Relaxed crystal structures

Hf24Zr8N (C2), no spin, relaxed in r2SCAN:
{"group": "C2", "cell": {"a": 11.125, "b": 12.87, "c": 10.173, "beta": 90.04}, "sites": [["Hf", "4c", 0.0832, 0, 0.8748], ["Hf", "4c", 0.084, 0.2516, 0.3767], ["Hf", "4c", 0.0848, 0.5014, 0.8753], ["Hf", "4c", 0.0846, 0.7512, 0.376], ["Hf", "4c", 0.1635, 0.877, 0.1251], ["Hf", "4c", 0.1659, 0.3771, 0.1275], ["Hf", "4c", 0.1674, 0.127, 0.128], ["Hf", "4c", 0.1668, 0.1272, 0.6258], ["Hf", "4c", 0.1673, 0.376, 0.6265], ["Hf", "4c", 0.1673, 0.6254, 0.1276], ["Hf", "4c", 0.1671, 0.6266, 0.6253], ["Hf", "4c", 0.1678, 0.8761, 0.6256], ["Zr", "4c", 0.0822, 0.753, 0.8733], ["Zr", "4c", 0.0828, 0.5014, 0.3746], ["Zr", "4c", 0.0837, 0.0017, 0.374], ["Zr", "4c", 0.0837, 0.2516, 0.8738], ["N", "2a", 0, 0.8785, 0]]}
